Relaxed crystal structures

Na2ThF6 (P321), relaxed in HSE06:
{"group": "P321", "cell": {"a": 6.017, "c": 3.841}, "sites": [["Na", "2d", "1/3", "2/3", 0.4062], ["Th", "1a", 0, 0, 0], ["F", "3e", 0.6249, 0, 0], ["F", "3f", 0.2509, 0, 0.5]]}

Rb2ThF6 (P-62m), relaxed in HSE06:
{"group": "P-62m", "cell": {"a": 6.909, "c": 3.848}, "sites": [["Rb", "2d", "1/3", "2/3", 0.5], ["Th", "1a", 0, 0, 0], ["F", "3f", 0.6701, 0, 0], ["F", "3g", 0.2179, 0, 0.5]]}

Cs2ThF6 (Fm-3m), relaxed in HSE06:
{"group": "Fm-3m", "cell": {"a": 9.8}, "sites": [["Cs", "8c", 0.25, 0.25, 0.25], ["Th", "4a", 0, 0, 0], ["F", "24e", 0.2259, 0, 0]]}

Cs2ThF6 (I4/mmm), relaxed in HSE06:
{"group": "I4/mmm", "cell": {"a": 7.939, "c": 9.624}, "sites": [["Cs", "4d", 0, 0.5, 0.25], ["Th", "2a", 0, 0, 0], ["F", "4e", 0, 0, 0.2286], ["F", "8i", 0.2823, 0, 0]]}

Cs2ThF6 (P-31m), relaxed in HSE06:
{"group": "P-31m", "cell": {"a": 7.03, "c": 5.511}, "sites": [["Cs", "2d", "1/3", "2/3", 0.5], ["Th", "1a", 0, 0, 0], ["F", "6k", 0.2639, 0, 0.2268]]}

Cs2ThF6 (P-3), relaxed in HSE06:
{"group": "P-3", "cell": {"a": 6.921, "c": 5.099}, "sites": [["Cs", "2d", "1/3", "2/3", 0.6606], ["Th", "1a", 0, 0, 0], ["F", "6g", 0.2154, 0.9081, 0.2322]]}

CsNaThF6 (F-43m), relaxed in HSE06:
{"group": "F-43m", "cell": {"a": 9.207}, "sites": [["Cs", "4c", 0.25, 0.25, 0.25], ["Na", "4b", 0.5, 0.5, 0.5], ["Th", "4a", 0, 0, 0], ["F", "24f", 0.2421, 0, 0]]}

Cs2ThF6 (Imm2), relaxed in HSE06:
{"group": "Imm2", "cell": {"a": 13.531, "b": 4.632, "c": 7.027}, "sites": [["Cs", "4c", 0.3459, 0, 0.935], ["Th", "2a", 0, 0, -0.0065], ["F", "2a", 0, 0, 0.3161], ["F", "4c", 0.1575, 0, 0.1125], ["F", "4c", 0.1038, 0, 0.7436], ["F", "2b", 0, 0.5, 0.0157]]}

CsCaThF7 (Amm2), relaxed in HSE06:
{"group": "Amm2", "cell": {"a": 4.579, "b": 7.294, "c": 11.854}, "sites": [["Cs", "2b", 0.5, 0, 0.698], ["Ca", "2a", 0, 0, 0.4056], ["Th", "2a", 0, 0, 0.0213], ["F", "2a", 0, 0, 0.2101], ["F", "4d", 0, 0.3019, 0.0693], ["F", "4d", 0, 0.182, 0.8652], ["F", "2b", 0.5, 0, 0.0179], ["F", "2b", 0.5, 0, 0.4253]]}

CsSrThF7 (Amm2), relaxed in HSE06:
{"group": "Amm2", "cell": {"a": 4.65, "b": 7.566, "c": 12.148}, "sites": [["Cs", "2b", 0.5, 0, 0.698], ["Sr", "2a", 0, 0, 0.4089], ["Th", "2a", 0, 0, 0.0234], ["F", "2a", 0, 0, 0.2076], ["F", "4d", 0, 0.2897, 0.0743], ["F", "4d", 0, 0.1741, 0.8707], ["F", "2b", 0.5, 0, 0.0207], ["F", "2b", 0.5, 0, 0.4448]]}

CsSrThF7 (Imm2), relaxed in HSE06:
{"group": "Imm2", "cell": {"a": 6.342, "b": 7.077, "c": 8.91}, "sites": [["Cs", "2a", 0, 0, 0], ["Sr", "2b", 0, 0.5, 0.2288], ["Th", "2b", 0, 0.5, 0.7807], ["F", "2b", 0, 0.5, 0.518], ["F", "4c", 0.3047, 0, 0.4905], ["F", "8e", 0.2376, 0.2594, 0.7478]]}

CsNaThF6 (Amm2), relaxed in HSE06:
{"group": "Amm2", "cell": {"a": 4.647, "b": 7.19, "c": 11.964}, "sites": [["Cs", "2b", 0.5, 0, 0.698], ["Na", "2a", 0, 0, 0.3881], ["Th", "2a", 0, 0, 0.0108], ["F", "2a", 0, 0, 0.1967], ["F", "4d", 0, 0.3053, 0.0572], ["F", "4d", 0, 0.1834, 0.8555], ["F", "2b", 0.5, 0, 0.0022]]}

Cs2ThF6 (C2/m), relaxed in HSE06:
{"group": "I2/m", "cell": {"a": 12.944, "b": 7.298, "c": 4.198, "beta": 84.67}, "sites": [["Cs", "4i", 0.3174, 0, 0.0406], ["Th", "2a", 0, 0, 0], ["F", "4i", 0.096, 0, 0.4764], ["F", "8j", 0.1122, 0.2385, 0.9763]]}

Cs2ThF6 (P-3), relaxed in PBEsol:
{"group": "P-3", "cell": {"a": 6.782, "c": 4.893}, "sites": [["Cs", "2d", "1/3", "2/3", 0.6911], ["Th", "1a", 0, 0, 0], ["F", "6g", 0.2084, 0.8899, 0.2367]]}

Cs2ThF6 (C2/m), relaxed in PBEsol:
{"group": "I2/m", "cell": {"a": 12.752, "b": 7.19, "c": 4.162, "beta": 84.75}, "sites": [["Cs", "4i", 0.3156, 0, 0.0403], ["Th", "2a", 0, 0, 0], ["F", "4i", 0.0977, 0, 0.4761], ["F", "8j", 0.1135, 0.2416, 0.9762]]}
